Relaxed point defects in Sr2SiO4 (Pnma)

Each is one defect in a periodic cell, named by the atoms that it adds and removes. Nearby atoms may have rearranged, and its site needn't be the most stable one. Unless it was free, the lattice is the bulk crystal's, which may come from another functional.

Sr in place of one O atom (O63Si16Sr33, charge +4), relaxed in r2SCAN:
112
Lattice="0 -7.243 -10.5053 0 7.243 -10.5053 11.7967 -7.243 0" pbc="T T T"
Sr 9.186 -5.533 -18.349
Sr 6.025 -3.636 -18.319
Sr 2.565 -2.515 -18.235
O 9.949 -7.696 -17.427
O 0.447 -1.773 -17.437
O 1.237 1.886 -17.104
O 7.032 -5.471 -16.998
O 4.08 -0.47 -16.928
O 4.091 -3.154 -16.618
O 6.36 -1.837 -16.631
Si 4.795 -1.748 -16.107
Sr 3.385 -5.45 -15.754
Sr 0.019 0.054 -15.794
Sr 11.745 -10.835 -15.677
Sr 11.724 -3.628 -15.56
Sr 8.617 -1.859 -15.641
Si 7.093 -5.431 -15.37
O 7.883 -4.112 -14.764
O 7.8 -6.759 -14.698
O 5.563 -5.385 -14.726
O 10.701 -8.957 -14.466
O 4.736 -1.613 -14.499
O 11.378 -5.452 -14.097
O 1.898 0.531 -14.13
O 1.95 -4.114 -13.991
O 1.832 3.158 -13.988
Si 1.168 -5.46 -13.464
Si 1.098 1.781 -13.424
Sr 5.976 -3.466 -13.251
Sr 5.888 -7.238 -13.177
Sr 2.553 -1.676 -13.189
Sr 5.976 0.088 -13.171
Sr 9.191 -5.432 -12.995
Si 10.601 -8.984 -12.843
Si 10.63 -1.765 -12.717
O 9.861 -10.353 -12.274
O 9.791 -7.719 -12.178
O 0.317 -1.741 -12.16
O 9.873 -3.109 -12.145
O 9.829 -0.453 -12.121
O 0.329 5.518 -12.015
O 1.069 -5.504 -11.831
O 1.026 1.708 -11.804
O 6.969 1.896 -11.781
O 6.636 -5.386 -11.724
O 4.034 -2.959 -11.596
O 6.329 -1.718 -11.575
O 4.06 -0.365 -11.527
O 6.064 -8.907 -11.39
O 3.864 4.181 -11.347
Sr 3.448 -5.138 -11.212
O 3.68 -7.646 -11.062
Si 4.821 -1.682 -10.922
Sr 11.708 -10.88 -10.755
Si 4.585 -8.993 -10.68
Sr 8.373 -9.1 -10.59
Sr 3.339 1.784 -10.613
Sr 11.576 0.078 -10.492
Sr 0.028 3.599 -10.534
Sr 11.617 -7.288 -10.439
Sr 8.417 -1.811 -10.418
Si 7.028 1.844 -10.151
Si 6.887 -5.446 -10.117
O 7.833 -6.696 -9.597
O 7.79 0.505 -9.553
O 7.807 -11.329 -9.521
O 7.593 -4.083 -9.517
O 5.518 1.856 -9.463
O 10.48 -9.305 -9.286
O 5.397 -5.617 -9.323
O 4.858 -1.764 -9.288
O 10.72 -1.819 -9.162
O 4.671 -8.985 -9.031
O 2.238 -4.515 -8.971
O 1.922 2.899 -8.959
O 11.502 -12.515 -8.842
O 11.365 -5.43 -8.847
O 1.712 0.282 -8.758
Sr 3.415 -6.745 -8.552
Si 1.085 1.692 -8.218
Sr 2.712 -1.786 -8.061
Si 0.924 -4.613 -7.998
Sr 9.214 -5.156 -7.911
Sr 5.905 0.017 -7.86
Sr 5.806 -3.61 -7.828
Si 10.681 -9.525 -7.704
Sr 6.429 -7.326 -7.705
O 0.488 -2.993 -7.597
Si 10.689 -1.782 -7.534
O 9.811 -10.612 -6.862
O 10.549 -8.151 -6.864
O 9.936 -3.082 -6.868
O 1.131 1.891 -6.594
O 7.097 -5.315 -6.541
O 3.904 -0.475 -6.252
O 3.883 -3.104 -6.22
O 6.187 -1.802 -6.198
Si 4.654 -1.787 -5.576
Sr 8.452 -1.756 -5.209
Sr 0.177 0.009 -5.215
Sr 3.354 -5.313 -5.119
Si 7.123 -5.327 -4.904
O 7.879 -6.694 -4.362
O 5.593 -5.334 -4.274
O 7.857 -4.023 -4.231
O 4.674 -1.781 -3.941
O 10.784 -8.987 -3.842
O 11.465 -5.481 -3.643
O 2.002 0.491 -3.545
Sr 9.215 -5.417 -2.599
Sr 5.872 -3.544 -2.574
Sr 2.5 -1.803 -2.562

Sr in place of one O atom (O63Si16Sr33, charge -2), loosely relaxed in r2SCAN:
112
Lattice="0 -7.243 -10.5053 0 7.243 -10.5053 11.7967 -7.243 0" pbc="T T T"
Sr 0.034 -0.073 -20.899
Sr 9.304 -5.447 -18.349
Sr 6.086 -3.677 -18.314
Sr 2.302 -2.431 -18.048
O 9.778 -7.716 -17.381
O 0.203 -1.849 -17.296
O 1.051 2.015 -17.099
O 7.113 -5.533 -17.01
O 3.982 -0.679 -16.95
O 4.15 -3.316 -16.69
O 6.325 -1.865 -16.633
Si 4.756 -1.889 -16.138
Sr 11.77 -7.151 -15.824
Sr 3.329 -5.491 -15.735
Sr 8.489 -1.867 -15.583
Si 7.113 -5.475 -15.381
O 5.572 -5.419 -14.785
O 7.868 -4.145 -14.77
O 7.817 -6.786 -14.682
O 4.691 -1.747 -14.52
O 10.652 -8.959 -14.414
O 1.914 0.524 -14.17
O 11.456 -5.375 -14.126
O 1.869 -4.123 -14.076
O 1.953 3.184 -14.076
Si 1.192 1.846 -13.491
Si 1.129 -5.45 -13.432
Sr 5.922 -3.544 -13.214
Sr 2.479 -1.752 -13.247
Sr 5.854 0.051 -13.223
Sr 5.847 -7.155 -13.083
Sr 9.27 -5.416 -13.028
Si 10.59 -9.015 -12.788
Si 10.584 -1.797 -12.76
O 9.79 -10.334 -12.212
O 0.317 5.451 -12.177
O 9.871 -7.693 -12.128
O 9.857 -3.135 -12.131
O 0.311 -1.844 -12.133
O 9.825 -0.491 -12.115
O 1.15 1.802 -11.858
O 1.087 -5.43 -11.803
O 6.979 -5.327 -11.812
O 6.925 1.797 -11.786
O 6.357 -9.071 -11.684
O 3.99 -2.987 -11.632
O 6.254 -1.719 -11.563
O 3.985 -0.386 -11.534
O 4.106 -7.759 -11.302
Si 4.926 -9.132 -10.866
Si 4.739 -1.705 -10.914
Sr 3.245 -4.956 -10.665
Sr 3.399 1.809 -10.566
Sr 11.559 -10.909 -10.489
Sr 8.422 -9.042 -10.483
Sr 11.781 -7.254 -10.525
Sr 0.141 3.709 -10.483
Sr 8.413 -1.831 -10.449
Si 7.034 -5.409 -10.187
Si 7.068 1.782 -10.158
O 7.898 -11.4 -9.583
O 7.942 -6.67 -9.635
O 5.521 -5.618 -9.54
O 7.652 -4.054 -9.493
O 7.823 0.456 -9.543
O 5.576 1.804 -9.438
O 5.239 -9.126 -9.253
O 4.75 -1.815 -9.286
O 10.576 -9.025 -9.152
O 10.54 -1.894 -9.1
O 1.685 -3.8 -9.009
O 11.485 -12.71 -8.861
O 11.458 -5.439 -8.903
O 2.003 2.932 -8.885
Sr 3.73 -7.248 -8.826
O 1.854 0.351 -8.845
Si 1.292 -5.292 -8.258
Si 1.159 1.693 -8.228
Sr 9.297 -5.255 -7.934
Sr 2.487 -1.799 -7.88
Sr 5.958 -0.073 -7.873
Sr 5.716 -3.74 -7.817
Sr 6.581 -7.327 -7.684
Si 10.509 -9.007 -7.523
Si 10.496 -1.823 -7.478
O 9.825 -10.358 -6.867
O 9.666 -7.707 -6.929
O 0.232 -1.676 -6.868
O 9.75 -3.124 -6.806
O 1.083 1.839 -6.598
O 7.245 -5.324 -6.527
O 6.188 -1.869 -6.195
O 4.004 -0.41 -6.249
O 3.836 -3.041 -6.128
Si 4.666 -1.75 -5.558
Sr 3.335 -5.391 -5.403
Sr 11.671 -7.182 -5.218
Sr 0.046 -3.518 -5.224
Sr 11.61 -3.629 -5.121
Sr 8.385 -1.788 -5.138
Si 7.172 -5.385 -4.907
O 5.593 -5.406 -4.401
O 7.856 -6.743 -4.268
O 7.874 -4.089 -4.183
O 10.634 -9.015 -3.888
O 4.72 -1.697 -3.926
O 1.865 0.464 -3.569
O 11.385 -5.445 -3.531
Sr 5.861 -3.618 -2.734
Sr 9.198 -5.459 -2.465
Sr 2.551 -1.785 -2.505
O 4.135 -3.191 -0.958

Sr in place of one O atom (O63Si16Sr33, charge +3, atomic moments summing to 0.3 μB), relaxed in r2SCAN:
112
Lattice="0 -7.243 -10.5053 0 7.243 -10.5053 11.7967 -7.243 0" pbc="T T T"
Sr 11.703 -7.197 -20.894
Sr 5.963 -3.608 -18.37
Sr 2.52 -2.38 -18.37
Sr 9.168 -5.529 -18.338
O 9.948 -7.706 -17.41
O 0.394 -1.863 -17.38
O 1.269 1.902 -17.117
O 6.988 -5.431 -17.012
O 4.034 -0.445 -16.854
O 4.04 -3.128 -16.689
O 6.319 -1.825 -16.674
Si 4.76 -1.759 -16.118
Sr 3.368 -5.423 -15.789
Sr 0.061 0.018 -15.811
Sr 8.564 -1.837 -15.66
Sr 11.652 -3.648 -15.513
Si 7.073 -5.416 -15.382
O 7.871 -4.102 -14.771
O 7.801 -6.743 -14.738
O 5.548 -5.38 -14.727
O 10.705 -8.968 -14.468
O 4.744 -1.674 -14.501
O 11.38 -5.504 -14.087
O 1.922 0.528 -14.109
O 1.916 -4.116 -14.028
O 1.807 3.159 -13.986
Si 1.165 -5.472 -13.481
Si 1.099 1.77 -13.415
Sr 5.88 -7.248 -13.162
Sr 5.982 -3.49 -13.227
Sr 2.556 -1.714 -13.203
Sr 5.955 0.062 -13.17
Sr 9.177 -5.441 -12.992
Si 10.609 -8.993 -12.847
Si 10.624 -1.758 -12.702
O 9.875 -10.363 -12.274
O 9.798 -7.729 -12.18
O 0.327 -1.743 -12.17
O 9.889 -3.118 -12.127
O 9.836 -0.457 -12.079
O 0.339 5.519 -12.049
O 1.083 -5.508 -11.849
O 1.037 1.718 -11.795
O 6.971 1.851 -11.775
O 6.746 -5.388 -11.75
O 4.037 -2.997 -11.594
O 6.321 -1.729 -11.561
O 4.039 -0.394 -11.521
O 6.185 -8.987 -11.414
O 3.95 -7.605 -11.416
O 3.911 4.205 -11.332
Sr 3.453 -5.199 -11.168
Si 4.809 -1.709 -10.917
Sr 11.733 -10.896 -10.768
Si 4.672 -8.937 -10.756
Sr 8.418 -9.107 -10.559
Sr 3.339 1.792 -10.613
Sr 11.634 -7.281 -10.455
Sr 0.062 3.633 -10.517
Sr 8.436 -1.805 -10.41
Si 6.917 -5.437 -10.133
Si 7.024 1.823 -10.145
O 7.832 -6.701 -9.581
O 7.798 -11.346 -9.522
O 7.631 -4.086 -9.513
O 7.773 0.489 -9.524
O 5.507 1.841 -9.474
O 5.405 -5.567 -9.387
O 10.536 -9.297 -9.271
O 4.849 -1.779 -9.283
O 4.699 -8.834 -9.108
O 10.677 -1.855 -9.136
O 2.183 -4.355 -8.959
O 11.378 -5.425 -8.87
O 1.952 2.883 -8.912
O 11.464 -12.427 -8.808
O 1.717 0.271 -8.776
Sr 3.328 -6.548 -8.343
Si 1.087 1.675 -8.214
Sr 2.708 -1.798 -8.054
Si 0.891 -4.54 -7.968
Sr 9.226 -5.212 -7.902
Sr 5.893 0.021 -7.855
Sr 6.341 -7.315 -7.761
Sr 5.849 -3.61 -7.837
Si 10.658 -9.492 -7.677
O 0.46 -2.94 -7.475
Si 10.654 -1.819 -7.51
O 9.771 -10.585 -6.859
O 10.463 -8.102 -6.869
O 9.862 -3.103 -6.854
O 1.082 1.816 -6.586
O 7.095 -5.347 -6.529
O 3.911 -3.116 -6.237
O 6.205 -1.803 -6.215
O 3.917 -0.484 -6.243
Si 4.675 -1.799 -5.584
Sr 11.714 -3.635 -5.183
Sr 8.449 -1.758 -5.188
Sr 0.157 -0.034 -5.204
Sr 3.361 -5.268 -5.07
Si 7.128 -5.352 -4.893
O 7.872 -6.716 -4.33
O 5.598 -5.348 -4.26
O 7.871 -4.05 -4.227
O 4.708 -1.821 -3.953
O 10.723 -8.988 -3.836
O 11.452 -5.514 -3.64
O 1.999 0.49 -3.582
Sr 9.228 -5.455 -2.564
Sr 5.914 -3.56 -2.564
Sr 2.533 -1.774 -2.554

Si in place of one O atom (O63Si17Sr32, charge +2), loosely relaxed in r2SCAN:
112
Lattice="0 -7.243 -10.5053 0 7.243 -10.5053 11.7967 -7.243 0" pbc="T T T"
Sr 3.526 -2.947 -19.204
Sr 9.307 -5.537 -18.433
Sr 6.583 -3.462 -18.188
Si 1.975 -0.617 -18.232
O 0.598 -1.414 -17.432
O 9.937 -7.693 -17.34
O 7.218 -5.49 -17.064
O 3.364 -0.74 -17.06
O 4.125 -3.323 -16.896
O 0.809 2.036 -16.856
O 6.001 -1.506 -16.756
Si 4.469 -1.854 -16.276
Sr 3.351 -5.528 -15.829
Sr 0.238 -3.567 -15.8
Sr 8.372 -1.644 -15.684
Sr 11.525 -3.515 -15.56
Sr 11.572 -7.123 -15.498
Si 7.186 -5.414 -15.441
O 5.619 -5.455 -14.903
O 7.81 -4.011 -14.834
O 7.976 -6.681 -14.746
O 4.426 -1.735 -14.664
O 10.742 -9.172 -14.391
O 2.027 -4.141 -14.112
O 1.841 0.553 -14.084
O 1.918 3.203 -14.031
O 11.382 -5.314 -13.93
Si 1.188 -5.418 -13.485
Si 1.15 1.887 -13.398
Sr 5.977 -7.203 -13.258
Sr 5.777 -3.584 -13.294
Sr 5.802 -0.013 -13.251
Sr 2.464 -1.79 -13.151
Sr 9.163 -5.357 -12.941
Si 10.623 -9.151 -12.759
Si 10.555 -1.734 -12.731
O 9.869 -7.787 -12.216
O 0.32 5.395 -12.192
O 9.863 -10.444 -12.096
O 9.787 -3.043 -12.107
O 0.333 -1.916 -12.069
O 9.918 -0.383 -12.024
O 6.427 -9.079 -11.856
O 1.151 -5.419 -11.845
O 6.898 -5.287 -11.819
O 1.151 1.828 -11.774
O 6.74 1.787 -11.751
O 6.241 -1.821 -11.627
O 3.978 -0.51 -11.572
O 3.961 -3.124 -11.526
O 4.242 -7.628 -11.433
Si 5.067 -8.964 -10.951
Si 4.749 -1.812 -10.913
Sr 3.439 -5.331 -10.657
Sr 11.715 -7.294 -10.563
Sr 3.347 1.592 -10.618
Sr 8.42 -9.022 -10.483
Sr 11.733 -3.631 -10.464
Sr 11.74 -10.949 -10.438
Sr 8.388 -1.713 -10.441
Si 7.04 -5.287 -10.19
Si 6.948 1.87 -10.13
O 7.935 -11.392 -9.634
O 7.806 -6.627 -9.606
O 5.533 -5.272 -9.499
O 7.832 -3.996 -9.536
O 7.621 0.499 -9.498
O 5.542 -9.002 -9.38
O 4.795 -1.757 -9.283
O 5.493 2.098 -9.319
O 10.647 -9.098 -9.154
O 10.761 -1.693 -9.141
O 1.836 2.845 -9.02
O 11.356 -5.564 -8.901
O 1.822 0.259 -8.893
O 11.582 -12.885 -8.825
O 2.107 -4.46 -8.681
Si 1.084 1.595 -8.284
Sr 5.921 -7.08 -7.971
Si 1.146 -5.541 -7.904
Sr 5.916 -3.508 -7.87
Sr 2.49 -1.925 -7.885
Sr 9.238 -5.375 -7.832
Sr 5.792 0.112 -7.834
Si 10.523 -9.059 -7.526
Si 10.766 -1.669 -7.529
O 9.634 -10.333 -6.939
O 9.799 -7.704 -6.916
O 10.222 -3.056 -6.865
O 0.23 -1.885 -6.832
O 1.108 1.724 -6.658
O 7.055 -5.362 -6.566
O 3.893 -0.511 -6.269
O 4.001 -3.136 -6.233
O 6.242 -1.714 -6.196
Si 4.696 -1.783 -5.598
Sr 3.18 -5.288 -5.286
Sr 11.749 -7.217 -5.247
Sr 8.493 -1.825 -5.178
Si 7.021 -5.391 -4.939
O 5.453 -5.463 -4.401
O 7.772 -6.691 -4.258
O 7.721 -4.064 -4.263
O 4.697 -1.769 -3.971
O 10.495 -8.884 -3.852
O 11.467 -5.342 -3.641
O 1.895 0.463 -3.584
Sr 5.764 -3.673 -2.718
Sr 9.197 -5.393 -2.562
Sr 2.591 -1.763 -2.576
O 4.078 -3.012 -0.768
Sr 0.119 -0.056 -0.08

Si in place of one O atom (O63Si17Sr32, charge +4), loosely relaxed in r2SCAN:
112
Lattice="0 -7.243 -10.5053 0 7.243 -10.5053 11.7967 -7.243 0" pbc="T T T"
Sr 2.796 -2.336 -19.027
O 1.992 0.149 -19.013
Sr 9.247 -5.402 -18.385
Sr 6.077 -3.568 -18.353
O 10.04 -7.635 -17.426
Si 1.82 -0.113 -17.305
O 0.715 -1.35 -17.164
O 7.135 -5.382 -17.064
O 3.83 -3.17 -16.919
O 5.932 -1.589 -16.771
O 3.338 -0.575 -16.819
Si 4.439 -1.853 -16.185
Sr 3.362 -5.523 -15.82
Sr 8.353 -1.737 -15.762
Sr 0.28 -3.581 -15.709
Sr 11.589 -3.479 -15.599
Si 7.185 -5.403 -15.435
Sr 10.985 -7.184 -15.178
O 8.079 -6.67 -14.839
O 5.64 -5.516 -14.843
O 7.797 -4.022 -14.764
O 4.474 -1.772 -14.585
O 10.578 -9.36 -14.362
O 1.616 0.524 -14.359
O 1.859 3.176 -14.148
O 2.077 -4.139 -14.05
O 11.297 -5.208 -13.949
Si 1.088 1.857 -13.52
Si 1.239 -5.427 -13.448
Sr 5.737 -3.615 -13.259
Sr 6.055 -7.285 -13.204
Sr 5.925 -0.042 -13.191
Sr 2.468 -1.746 -13.148
Sr 9.097 -5.267 -12.898
Si 10.561 -1.747 -12.752
Si 10.562 -9.218 -12.736
O 9.85 -7.801 -12.283
O 0.323 5.44 -12.188
O 9.806 -3.043 -12.083
O 0.305 -1.915 -12.135
O 9.874 -0.41 -12.076
O 9.852 -10.478 -11.972
O 1.196 1.729 -11.908
O 1.191 -5.437 -11.803
O 6.868 -5.342 -11.788
O 6.961 1.76 -11.776
O 6.332 -9.078 -11.588
O 6.243 -1.852 -11.585
O 4 -0.471 -11.582
O 4.09 -7.676 -11.486
O 3.925 -3.096 -11.496
O 3.955 4.176 -11.359
Si 4.85 -9.008 -10.889
Si 4.732 -1.786 -10.904
Sr 3.499 -5.365 -10.735
Sr 11.744 -7.282 -10.588
Sr 11.763 -3.696 -10.596
Sr 3.374 1.705 -10.589
Sr 0.03 -3.643 -10.466
Sr 8.371 -1.756 -10.455
Sr 8.46 -9.052 -10.41
Si 7.04 -5.347 -10.163
Si 7.049 1.816 -10.147
O 7.825 -6.678 -9.578
O 7.845 -11.351 -9.547
O 5.533 -5.366 -9.478
O 7.827 -4.044 -9.531
O 7.8 0.493 -9.497
O 5.542 1.881 -9.452
O 5.013 -8.997 -9.256
O 4.797 -1.738 -9.275
O 10.739 -9.098 -9.149
O 11.224 -1.739 -9.055
O 1.86 2.927 -9.012
O 11.373 -5.517 -8.948
O 1.835 0.337 -8.913
O 11.615 -12.752 -8.729
O 2.217 -4.353 -8.654
Si 1.091 1.661 -8.297
Si 1.307 -5.553 -8.154
Sr 6.001 -7.158 -7.962
Sr 5.847 -3.558 -7.913
Sr 2.562 -1.78 -7.901
Sr 5.894 0.052 -7.856
Sr 9.266 -5.403 -7.828
Si 10.633 -9.058 -7.522
Si 10.897 -1.641 -7.487
O 9.842 -10.372 -6.893
O 9.853 -7.729 -6.932
O 10.317 -3.007 -6.843
O 0.343 -1.846 -6.822
O 1.089 1.764 -6.667
O 7.018 -5.369 -6.552
O 3.991 -3.107 -6.237
O 6.275 -1.785 -6.249
O 3.983 -0.486 -6.24
Si 4.753 -1.79 -5.598
Sr 8.462 -1.987 -5.299
Sr 11.746 -7.188 -5.232
Sr 3.385 -5.155 -5.142
Si 7.061 -5.423 -4.923
O 7.818 -6.746 -4.309
O 5.527 -5.458 -4.284
O 7.787 -4.103 -4.264
O 4.804 -1.831 -3.97
O 10.523 -8.957 -3.878
O 11.513 -5.347 -3.586
O 1.928 0.468 -3.59
Sr 2.593 -1.765 -2.659
Sr 9.236 -5.408 -2.592
Sr 5.906 -3.666 -2.594
Sr 11.783 -7.224 -0.124

Si in place of one O atom (O63Si17Sr32, charge +6), loosely relaxed in r2SCAN:
112
Lattice="0 -7.243 -10.5053 0 7.243 -10.5053 11.7967 -7.243 0" pbc="T T T"
Sr 2.555 -2.215 -18.746
Sr 9.19 -5.464 -18.522
Sr 5.92 -3.549 -18.394
Si 11.101 -8.834 -17.946
O 10.024 -7.675 -17.656
O 7.107 -5.29 -17.062
O 1.4 1.442 -17.146
O 3.735 -3.076 -16.795
O 0.661 -1.158 -16.825
O 5.872 -1.536 -16.728
O 3.244 -0.466 -16.614
Si 1.689 0.021 -16.356
Si 4.396 -1.772 -16.089
Sr 3.365 -5.475 -15.864
Sr 8.4 -1.811 -15.782
Sr 0.283 -3.496 -15.571
Si 7.142 -5.327 -15.434
Sr 11.511 -3.395 -15.409
Sr 10.352 -7.048 -15.282
O 8.033 -6.593 -14.835
O 5.609 -5.475 -14.836
O 1.518 0.402 -14.756
O 7.772 -3.966 -14.724
O 10.413 -9.254 -14.47
O 4.462 -1.714 -14.491
O 1.838 3.042 -14.223
O 11.27 -5.301 -14.021
O 2.154 -4.126 -13.991
Si 1.049 1.73 -13.669
Si 1.329 -5.43 -13.42
Sr 6.048 -7.285 -13.21
Sr 5.69 -3.621 -13.232
Sr 5.943 -0.031 -13.233
Sr 2.501 -1.775 -13.025
Si 10.446 -9.133 -12.842
Sr 9.061 -5.177 -12.795
Si 10.597 -1.675 -12.654
O 9.773 -7.723 -12.321
O 0.214 -1.88 -12.3
O 0.39 5.506 -12.205
O 9.73 -10.411 -12.109
O 1.276 1.395 -12.12
O 9.919 -3.017 -11.985
O 9.936 -0.368 -11.904
O 1.327 -5.523 -11.794
O 6.865 -5.373 -11.764
O 6.917 1.782 -11.816
O 6.276 -1.839 -11.625
O 4.048 -0.429 -11.581
O 6.242 -9.04 -11.489
O 3.986 -7.671 -11.497
O 3.947 -3.041 -11.447
O 3.911 4.162 -11.445
Si 4.718 -9.005 -10.863
Si 4.791 -1.733 -10.91
Sr 11.747 -10.996 -10.803
Sr 3.553 -5.316 -10.714
Sr 0.214 3.584 -10.664
Sr 3.395 1.73 -10.624
Sr 8.423 -9.081 -10.457
Sr 11.703 -7.372 -10.549
Sr 0.104 -7.188 -10.531
Sr 8.328 -1.727 -10.455
Si 6.98 1.842 -10.188
Si 7.074 -5.369 -10.146
O 7.769 -11.326 -9.584
O 7.867 -4.042 -9.553
O 7.73 0.511 -9.558
O 7.89 -6.68 -9.538
O 5.489 1.9 -9.476
O 5.582 -5.374 -9.447
O 4.883 -1.677 -9.283
O 10.75 -9.41 -9.234
O 4.756 -8.956 -9.217
O 11.419 -5.446 -9.06
O 1.965 2.915 -8.96
O 1.763 0.307 -8.868
O 0.076 5.546 -8.858
O 11.611 -12.623 -8.805
O 2.31 -4.385 -8.788
Si 1.091 1.687 -8.288
Sr 2.675 -1.786 -8.07
Sr 5.992 -7.15 -7.967
Sr 5.878 -3.518 -7.976
Sr 9.35 -5.234 -7.938
Si 1.013 -4.752 -7.941
Sr 5.905 0.122 -7.85
Si 10.792 -9.641 -7.64
O 0.503 -3.271 -7.282
O 9.732 -10.616 -6.883
O 10.489 -3.001 -6.923
O 10.756 -8.28 -6.79
O 0.997 1.825 -6.659
O 7.15 -5.307 -6.594
O 4.023 -2.997 -6.377
O 6.301 -1.735 -6.278
O 3.993 -0.418 -6.282
Si 4.773 -1.715 -5.654
Sr 8.472 -2.257 -5.507
Sr 3.537 -4.925 -5.255
Sr 11.764 -7.064 -5.076
Si 7.141 -5.441 -4.962
O 7.897 -6.786 -4.398
O 5.605 -5.45 -4.348
O 7.87 -4.156 -4.246
O 4.79 -1.854 -4.031
O 10.461 -8.842 -3.772
O 1.958 0.489 -3.658
O 11.561 -5.273 -3.449
Sr 2.637 -1.707 -2.686
Sr 9.215 -5.448 -2.558
Sr 5.972 -3.611 -2.592

Si in place of one O atom (O63Si17Sr32, charge -2), loosely relaxed in r2SCAN:
112
Lattice="0 -7.243 -10.5053 0 7.243 -10.5053 11.7967 -7.243 0" pbc="T T T"
Sr 0.17 -0.047 -20.92
Sr 6.109 -3.596 -18.382
Sr 9.346 -5.407 -18.251
Sr 2.638 -2.171 -18.199
O 9.901 -7.823 -17.477
O 0.354 -1.999 -17.374
O 11.733 -5.107 -17.263
O 6.988 -5.473 -17.004
O 6.324 -1.754 -16.825
O 4.235 -3.322 -16.638
O 3.967 -0.704 -16.403
Si 4.907 -1.951 -16.006
Sr 0.144 0.072 -16.032
Sr 3.399 -5.485 -15.773
Sr 8.419 -1.742 -15.693
Sr 11.643 -3.498 -15.614
Si 7.074 -5.454 -15.377
O 7.852 -6.782 -14.783
O 7.855 -4.128 -14.784
O 5.581 -5.47 -14.658
O 10.66 -8.923 -14.503
O 5.105 -1.995 -14.387
O 11.482 -5.485 -14.166
O 1.915 -4.112 -14.156
O 1.988 0.492 -14.178
O 1.916 3.138 -14.182
Si 1.18 -5.436 -13.494
Si 1.206 1.789 -13.544
Sr 2.634 -1.793 -13.307
Sr 6.028 -7.31 -13.095
Sr 9.32 -5.448 -13.14
Sr 5.967 -0.041 -13.116
Sr 6.043 -3.7 -12.974
Si 10.625 -8.953 -12.877
Si 10.61 -1.745 -12.734
O 9.838 -10.281 -12.284
O 0.376 -1.75 -12.283
O 9.877 -3.106 -12.155
O 0.375 5.437 -12.191
O 9.898 -7.667 -12.15
O 9.887 -0.453 -12.028
O 1.166 -5.432 -11.876
O 1.169 1.792 -11.906
O 7.226 -5.535 -11.803
O 7.025 1.771 -11.763
O 4.053 -7.802 -11.554
O 3.987 4.051 -11.552
O 6.293 -9.141 -11.482
O 3.974 -3.097 -11.531
O 4.001 -0.463 -11.545
O 6.273 -1.805 -11.413
Si 4.748 -9.135 -10.872
Si 4.711 -1.788 -10.862
Sr 3.44 -5.468 -10.804
Sr 11.731 -10.824 -10.692
Sr 3.375 1.797 -10.566
Sr 0.043 3.599 -10.563
Sr 0.052 -0.024 -10.533
Sr 8.489 -9.035 -10.425
Sr 8.501 -1.807 -10.357
Si 7.151 -5.483 -10.172
Si 7.101 1.787 -10.129
O 5.588 -5.425 -9.712
O 7.896 -11.38 -9.553
O 7.804 -6.81 -9.461
O 7.855 -4.139 -9.531
O 7.806 0.455 -9.478
O 5.57 1.837 -9.488
O 11.217 -12.636 -9.258
O 4.798 -9.202 -9.246
O 10.728 -1.941 -9.168
O 4.688 -1.786 -9.231
O 10.646 -8.918 -9.137
O 11.425 -5.447 -8.907
O 1.907 0.462 -8.86
O 1.926 3.07 -8.934
O 1.267 -3.601 -8.738
Si 1.145 1.79 -8.252
Si 2.427 -6.528 -8.209
Si 0.736 -5.072 -8.216
Sr 5.561 -7.201 -7.933
Sr 5.694 -3.724 -7.95
Sr 5.902 -0.013 -7.892
Sr 9.182 -5.449 -7.815
Sr 2.471 -1.759 -7.846
Si 10.573 -8.95 -7.505
Si 10.645 -1.929 -7.541
O 9.701 -10.213 -6.924
O 9.84 -3.211 -6.885
O 9.863 -7.606 -6.845
O 0.266 -1.725 -6.774
O 1.121 1.85 -6.619
O 6.912 -5.452 -6.528
O 6.262 -1.879 -6.339
O 3.942 -3.111 -6.186
O 4.037 -0.469 -6.199
Si 4.775 -1.822 -5.614
Sr 3.402 -5.492 -5.361
Sr 8.455 -1.807 -5.262
Sr 11.732 -7.168 -5.242
Sr 11.694 -3.622 -5.176
Si 7.051 -5.434 -4.904
O 7.846 -6.725 -4.251
O 7.816 -4.106 -4.291
O 5.545 -5.462 -4.209
O 4.9 -1.815 -3.984
O 10.577 -8.903 -3.855
O 11.425 -5.424 -3.563
O 1.914 0.478 -3.632
Sr 2.603 -1.833 -2.735
Sr 5.933 -3.656 -2.627
Sr 9.235 -5.436 -2.505
